Relaxed point defects in TaGe (P213)

Each is one defect in a periodic cell, named by the atoms that it adds and removes. Nearby atoms may have rearranged, and its site needn't be the most stable one. Unless it was free, the lattice is the bulk crystal's, which may come from another functional.

One interstitial H atom (Ge16HTa16), relaxed in r2SCAN with the lattice free:
33
Lattice="-5.1024 5.1024 5.1024 -0.0246 -10.2172 -10.2172 -10.2172 -0.0246 10.2172" pbc="T T T"
Ge -4.604 -7.194 -5.622
Ge -2.055 -5.631 -4.63
Ta -4.532 -4.566 -4.562
Ta -5.658 -7.132 -3.133
Ge -2.987 -3.155 -3.036
Ge -5.58 -4.647 -2.073
Ta -8.216 -5.714 -1.996
Ta -7.079 -3.151 -0.589
Ge -4.59 -2.099 -0.519
Ge -7.078 -5.618 0.439
Ge -2.029 -0.526 0.491
Ta -9.641 -4.577 0.555
Ta -4.518 0.528 0.552
H -9.147 -6.213 1.483
Ta -10.783 -7.142 1.978
Ge -8.134 -3.101 2.042
Ta -5.661 -2.022 1.954
Ge -3.027 2.025 2.044
Ge -5.578 0.45 3.037
Ta -13.33 -5.727 3.097
Ge -10.724 -4.636 3.061
Ta -8.211 -0.628 3.113
Ta -7.062 1.949 4.534
Ta -12.214 -3.146 4.551
Ge -9.704 -2.109 4.609
Ge -7.132 -0.54 5.586
Ta -9.605 0.531 5.662
Ta -10.769 -2.042 7.086
Ge -8.123 2.027 7.156
Ge -10.688 0.447 8.134
Ta -13.32 -0.616 8.222
Ta -12.184 1.931 9.633
Ge -9.717 2.959 9.632
